Relaxed surfaces of HfPt3 (Pm-3m)

Miller indices refer to the conventional cell with roughly a = 4.0 Å. A slab's termination, or an adsorbate's site, needn't be the most stable one. Unless it was free, the lattice is the bulk crystal's, which may come from another functional.

A (111) slab (4 Hf and 12 Pt atoms), relaxed in RPBE:
16
Lattice="5.7407 0 0 2.8704 4.9716 0 0 0 22.031" pbc="T T F"
Pt 4.334 2.502 7.499
Pt 7.148 2.502 7.499
Pt 5.741 4.939 7.499
Hf 0 0 7.604
Hf 5.741 3.314 9.71
Pt 1.437 0.83 9.856
Pt 4.303 0.83 9.856
Pt 2.87 3.312 9.856
Pt 5.741 1.66 12.175
Pt 4.308 4.142 12.175
Pt 7.174 4.142 12.175
Hf 2.87 1.657 12.321
Hf 0 0 14.427
Pt 2.87 0.032 14.532
Pt 1.463 2.47 14.532
Pt 4.277 2.47 14.532

A (111) slab with C added as an adsorbate (1 C, 12 Hf and 36 Pt atoms), relaxed in RPBE with the first 24 atoms held:
49
Lattice="8.6111 4.9716 0 0 9.9433 0 0 0 22.031" pbc="T T F"
Pt 1.407 2.502 6.249
Pt 4.334 2.502 6.249
Pt 0 4.939 6.249
Pt 5.741 4.939 6.249
Pt 1.463 7.474 6.249
Pt 4.277 7.474 6.249
Pt 7.204 7.474 6.249
Pt 2.87 9.911 6.249
Pt 7.148 12.445 6.249
Hf 0 0 6.354
Hf 2.87 4.972 6.354
Hf 5.741 9.943 6.354
Hf 0 3.314 8.46
Hf 5.741 3.314 8.46
Hf 2.87 8.286 8.46
Pt 1.437 0.83 8.606
Pt 2.87 3.312 8.606
Pt 1.433 5.802 8.606
Pt 4.308 5.802 8.606
Pt 7.174 5.802 8.606
Pt 0 8.284 8.606
Pt 5.741 8.284 8.606
Pt 4.303 10.773 8.606
Pt 7.178 10.773 8.606
Pt 0 1.67 10.933
Pt 4.316 4.137 10.933
Pt 1.429 4.166 10.945
Pt 2.847 6.623 10.945
Pt 1.418 9.098 10.945
Pt 4.295 9.108 10.933
Pt 7.182 9.138 10.945
Pt 5.764 11.594 10.945
Pt 7.193 14.069 10.945
Hf 2.87 1.657 11.049
Hf 0 6.629 10.963
Hf 5.741 6.629 11.049
Hf 0 0.106 13.157
Hf 2.962 4.919 13.157
Hf 5.649 9.89 13.157
Pt 1.473 2.467 13.306
Pt 0 4.891 13.327
Pt 5.743 5.014 13.306
Pt 4.341 7.435 13.306
Pt 7.138 7.438 13.306
Pt 1.505 7.498 13.327
Pt 2.868 9.985 13.306
Pt 4.27 12.406 13.306
Pt 7.107 12.469 13.327
C 0 6.629 14.174

A (111) slab with C added as an adsorbate (1 C, 12 Hf and 36 Pt atoms), relaxed in RPBE with the first 24 atoms held:
49
Lattice="8.6111 4.9716 0 0 9.9433 0 0 0 22.031" pbc="T T F"
Pt 1.407 2.502 6.249
Pt 4.334 2.502 6.249
Pt 0 4.939 6.249
Pt 5.741 4.939 6.249
Pt 1.463 7.474 6.249
Pt 4.277 7.474 6.249
Pt 7.204 7.474 6.249
Pt 2.87 9.911 6.249
Pt 7.148 12.445 6.249
Hf 0 0 6.354
Hf 2.87 4.972 6.354
Hf 5.741 9.943 6.354
Hf 0 3.314 8.46
Hf 5.741 3.314 8.46
Hf 2.87 8.286 8.46
Pt 1.437 0.83 8.606
Pt 2.87 3.312 8.606
Pt 1.433 5.802 8.606
Pt 4.308 5.802 8.606
Pt 7.174 5.802 8.606
Pt 0 8.284 8.606
Pt 5.741 8.284 8.606
Pt 4.303 10.773 8.606
Pt 7.178 10.773 8.606
Pt 4.303 4.139 10.925
Pt 7.174 4.147 10.925
Pt 2.866 6.628 10.925
Pt 1.437 9.119 10.925
Pt 4.308 9.111 10.925
Pt 5.745 11.6 10.925
Pt 0 1.671 10.963
Pt 1.423 4.136 10.963
Hf 0 6.636 11.021
Hf 5.735 6.626 11.022
Pt 7.187 9.108 10.964
Hf 2.876 11.597 11.022
Hf 2.923 5.002 13.155
Hf 0 9.881 13.155
Hf 5.688 9.973 13.156
Pt 4.265 2.471 13.264
Pt 5.748 5.013 13.264
Pt 1.402 7.43 13.264
Pt 4.345 7.442 13.264
Pt 2.863 9.985 13.264
Pt 7.209 12.401 13.264
Pt 1.489 2.454 13.517
Pt 0.001 5.033 13.516
Pt 7.122 7.425 13.517
C 0 3.314 14.421

A (111) slab with O added as an adsorbate (12 Hf, 1 O and 36 Pt atoms), relaxed in RPBE with the first 24 atoms held:
49
Lattice="8.6111 4.9716 0 0 9.9433 0 0 0 22.031" pbc="T T F"
Pt 1.407 2.502 6.249
Pt 4.334 2.502 6.249
Pt 0 4.939 6.249
Pt 5.741 4.939 6.249
Pt 1.463 7.474 6.249
Pt 4.277 7.474 6.249
Pt 7.204 7.474 6.249
Pt 2.87 9.911 6.249
Pt 7.148 12.445 6.249
Hf 0 0 6.354
Hf 2.87 4.972 6.354
Hf 5.741 9.943 6.354
Hf 0 3.314 8.46
Hf 5.741 3.314 8.46
Hf 2.87 8.286 8.46
Pt 1.437 0.83 8.606
Pt 2.87 3.312 8.606
Pt 1.433 5.802 8.606
Pt 4.308 5.802 8.606
Pt 7.174 5.802 8.606
Pt 0 8.284 8.606
Pt 5.741 8.284 8.606
Pt 4.303 10.773 8.606
Pt 7.178 10.773 8.606
Pt 0 1.676 10.894
Pt 1.442 4.125 10.915
Pt 4.316 4.129 10.91
Pt 2.834 6.624 10.949
Pt 1.421 9.114 10.929
Pt 4.295 9.1 10.91
Pt 7.169 9.097 10.915
Pt 5.777 11.596 10.949
Pt 7.191 14.085 10.929
Hf 0 6.604 11.04
Hf 5.746 6.611 11.056
Hf 2.865 11.582 11.056
Pt 0 4.926 13.24
Hf 2.875 4.939 13.179
Hf 5.736 9.911 13.179
Pt 1.457 2.437 13.279
Pt 4.256 2.464 13.264
Pt 5.711 4.985 13.256
Pt 1.492 7.36 13.271
Pt 4.355 7.436 13.264
Pt 7.154 7.408 13.279
Hf 0 9.92 13.307
Pt 2.9 9.957 13.256
Pt 7.119 12.332 13.271
O 0 8.377 14.557

A (111) slab with O added as an adsorbate (12 Hf, 1 O and 36 Pt atoms), relaxed in RPBE with the first 24 atoms held:
49
Lattice="8.6111 4.9716 0 0 9.9433 0 0 0 22.031" pbc="T T F"
Pt 1.407 2.502 6.249
Pt 4.334 2.502 6.249
Pt 0 4.939 6.249
Pt 5.741 4.939 6.249
Pt 1.463 7.474 6.249
Pt 4.277 7.474 6.249
Pt 7.204 7.474 6.249
Pt 2.87 9.911 6.249
Pt 7.148 12.445 6.249
Hf 0 0 6.354
Hf 2.87 4.972 6.354
Hf 5.741 9.943 6.354
Hf 0 3.314 8.46
Hf 5.741 3.314 8.46
Hf 2.87 8.286 8.46
Pt 1.437 0.83 8.606
Pt 2.87 3.312 8.606
Pt 1.433 5.802 8.606
Pt 4.308 5.802 8.606
Pt 7.174 5.802 8.606
Pt 0 8.284 8.606
Pt 5.741 8.284 8.606
Pt 4.303 10.773 8.606
Pt 7.178 10.773 8.606
Pt 0 1.657 10.91
Pt 1.45 4.129 10.939
Pt 4.317 4.153 10.912
Pt 7.171 4.159 10.917
Pt 2.865 6.641 10.92
Pt 1.441 9.131 10.917
Pt 4.294 9.125 10.912
Pt 7.161 9.1 10.939
Pt 5.746 11.613 10.92
Hf 2.863 1.675 11.061
Hf 5.748 6.646 11.061
Hf 0 6.665 11.054
Hf 2.863 5.003 13.177
Hf 5.748 9.975 13.177
Hf 0 -0.001 13.286
Pt 4.28 2.497 13.259
Pt 1.432 2.616 13.294
Pt 5.691 5.024 13.252
Pt 0 5.093 13.262
Pt 1.418 7.488 13.274
Pt 4.331 7.469 13.259
Pt 7.179 7.588 13.294
Pt 2.92 9.996 13.252
Pt 7.193 12.46 13.274
O 0 1.471 14.596

A (111) slab with O added as an adsorbate (12 Hf, 1 O and 36 Pt atoms), relaxed in RPBE with the first 24 atoms held:
49
Lattice="8.6111 4.9716 0 0 9.9433 0 0 0 22.031" pbc="T T F"
Pt 1.407 2.502 6.249
Pt 4.334 2.502 6.249
Pt 0 4.939 6.249
Pt 5.741 4.939 6.249
Pt 1.463 7.474 6.249
Pt 4.277 7.474 6.249
Pt 7.204 7.474 6.249
Pt 2.87 9.911 6.249
Pt 7.148 12.445 6.249
Hf 0 0 6.354
Hf 2.87 4.972 6.354
Hf 5.741 9.943 6.354
Hf 0 3.314 8.46
Hf 5.741 3.314 8.46
Hf 2.87 8.286 8.46
Pt 1.437 0.83 8.606
Pt 2.87 3.312 8.606
Pt 1.433 5.802 8.606
Pt 4.308 5.802 8.606
Pt 7.174 5.802 8.606
Pt 0 8.284 8.606
Pt 5.741 8.284 8.606
Pt 4.303 10.773 8.606
Pt 7.178 10.773 8.606
Pt 0 1.656 10.913
Pt 1.43 4.14 10.913
Pt 4.31 4.14 10.913
Pt 7.177 4.144 10.913
Pt 2.87 6.634 10.913
Pt 1.434 9.115 10.913
Pt 4.301 9.112 10.913
Pt 7.181 9.112 10.913
Pt 5.741 11.606 10.913
Hf 2.859 1.651 11.055
Hf 0 6.642 11.055
Hf 5.752 6.622 11.055
Pt 1.475 2.505 13.247
Hf 2.87 4.972 13.177
Pt 5.704 4.996 13.247
Pt 1.432 7.413 13.247
Pt 7.136 7.477 13.247
Hf 5.741 9.943 13.177
Pt 2.907 9.968 13.247
Pt 7.179 12.385 13.247
Pt 4.285 2.474 13.258
Pt 0 4.995 13.258
Pt 4.326 7.446 13.258
Hf 0 0 13.644
O 0 0 15.438
